Relaxed structures from a DFT study of gaseous Cu(OH)2; name: dihydroxocopper

They can include metastable forms and fragments. An ion may have rearranged or come apart. Learned potentials proposed many of the starting structures.

The neutral form of Cu(OH)2 (1 Cu, 2 H and 2 O atoms, doublet), relaxed in ωB97X-D3(BJ):
5
pbc="F F F"
Cu 0 0.001 -0.001
O 1.674 0.292 0.384
H 2.296 -0.424 0.23
O -1.674 -0.292 -0.384
H -2.297 0.424 -0.229

The cation of Cu(OH)2 (1 Cu, 2 H and 2 O atoms, charge +1, triplet), relaxed in ωB97X-D3(BJ):
5
pbc="F F F"
Cu 0.035 0.013 -0.233
O 1.786 0.217 0.072
H 2.363 -0.294 0.672
O -1.724 -0.196 -0.481
H -2.461 0.26 -0.029

The anion of Cu(OH)2 (1 Cu, 2 H and 2 O atoms, charge -1, singlet), relaxed in ωB97X-D3(BJ):
5
pbc="F F F"
Cu 0.067 -0.123 0.172
O 1.305 -1.001 -0.875
H 1.755 -0.356 -1.426
O -1.145 0.693 1.296
H -1.982 0.787 0.833
